Relaxed point defects in NiWN2 (P63/mmc)

Each is one defect in a periodic cell, named by the atoms that it adds and removes. Nearby atoms may have rearranged, and its site needn't be the most stable one. Unless it was free, the lattice is the bulk crystal's, which may come from another functional.

O in place of one N atom (N63Ni32OW32), relaxed in r2SCAN:
128
Lattice="-11.5292 0 0 5.7646 -9.9978 0 -5.7646 0 10.563" pbc="T T T"
Ni -7.178 -7.499 0.005
Ni -4.304 -7.5 0.005
Ni -1.418 -7.5 0.005
Ni 1.464 -7.5 0.005
Ni -5.788 -4.999 0.001
Ni -2.907 -4.998 0.004
Ni -0.022 -4.992 0.009
Ni 2.861 -4.997 0.003
Ni -10.065 -2.5 0
Ni -7.183 -2.502 0.004
Ni -4.299 -2.503 0.004
Ni -1.418 -2.501 0
Ni -8.678 -0.004 0.009
Ni -5.788 -0.002 0.006
Ni -2.898 -0.006 0.01
Ni -0.023 -0.001 0.001
N -4.33 -9.172 1.347
N -1.444 -9.174 1.342
N 1.437 -9.174 1.341
N 4.324 -9.172 1.345
N -5.762 -6.676 1.346
N -2.879 -6.674 1.342
N 0.003 -6.674 1.342
N 2.883 -6.673 1.341
N -7.208 -4.174 1.342
N -4.327 -4.175 1.343
N -1.445 -4.174 1.344
N 1.438 -4.174 1.343
N -8.645 -1.675 1.343
N -5.763 -1.675 1.343
N -2.88 -1.676 1.343
N 0.003 -1.676 1.342
W -5.767 -8.339 2.649
W -2.883 -8.34 2.639
W -0.001 -8.34 2.641
W 2.88 -8.34 2.636
W -7.205 -5.838 2.638
W -4.324 -5.838 2.639
W -1.439 -5.839 2.64
W 1.44 -5.839 2.641
W -8.648 -3.34 2.64
W -5.766 -3.34 2.641
W -2.884 -3.34 2.641
W -0.002 -3.341 2.641
W -10.087 -0.841 2.641
W -7.205 -0.841 2.641
W -4.323 -0.841 2.641
W -1.441 -0.841 2.638
N -7.208 -9.172 3.948
N -1.445 -9.172 3.939
N 1.439 -9.172 3.938
N -8.648 -6.675 3.931
N -5.762 -6.676 3.95
N -2.877 -6.672 3.933
N 0.002 -6.674 3.938
N -10.091 -4.175 3.936
N -7.21 -4.176 3.939
N -4.326 -4.176 3.939
N -1.444 -4.176 3.938
N -11.529 -1.679 3.933
N -8.646 -1.676 3.939
N -5.762 -1.675 3.938
N -2.878 -1.676 3.939
N -4.329 -9.171 3.95
Ni -7.264 -7.454 5.24
Ni -4.237 -7.47 5.242
Ni -11.543 -0.081 5.238
Ni -10.078 -7.499 5.28
Ni -1.406 -7.498 5.28
Ni -8.68 -4.983 5.278
Ni -5.788 -5.001 5.279
Ni -2.899 -4.99 5.281
Ni -0.024 -5 5.281
Ni -12.953 -2.511 5.279
Ni -10.059 -2.516 5.279
Ni -7.18 -2.499 5.278
Ni -4.302 -2.499 5.278
Ni -8.666 -0.002 5.28
Ni -5.786 -0.003 5.278
Ni -2.902 -0.004 5.278
N -8.624 -8.322 6.629
O -5.761 -8.319 6.627
N -2.901 -8.324 6.631
N 0.003 -8.321 6.624
N -10.085 -5.825 6.626
N -7.194 -5.841 6.632
N -4.335 -5.84 6.628
N -1.448 -5.826 6.626
N -11.526 -3.317 6.626
N -8.645 -3.324 6.625
N -5.762 -3.324 6.622
N -2.878 -3.323 6.624
N -12.963 -0.805 6.63
N -10.1 -0.801 6.632
N -7.208 -0.823 6.622
N -4.324 -0.823 6.622
W -10.087 -9.156 7.917
W -7.22 -9.165 7.94
W -4.306 -9.166 7.944
W -1.439 -9.157 7.918
W -11.53 -6.657 7.924
W -8.643 -6.659 7.928
W -2.887 -6.659 7.927
W -5.765 -6.638 7.943
W -12.969 -4.157 7.923
W -10.087 -4.157 7.924
W -7.205 -4.157 7.918
W -4.321 -4.157 7.918
W -14.412 -1.659 7.918
W -11.53 -1.653 7.927
W -8.647 -1.659 7.917
W -5.765 -1.658 7.92
N -11.526 -8.325 9.217
N -8.644 -8.33 9.225
N -5.763 -8.321 9.211
N -2.878 -8.329 9.226
N -12.974 -5.823 9.22
N -10.088 -5.824 9.221
N -7.201 -5.818 9.225
N -4.331 -5.817 9.225
N -14.411 -3.322 9.217
N -11.527 -3.321 9.221
N -8.642 -3.322 9.217
N -5.762 -3.323 9.215
N -15.854 -0.823 9.215
N -12.979 -0.82 9.224
N -10.083 -0.821 9.226
N -7.208 -0.824 9.215
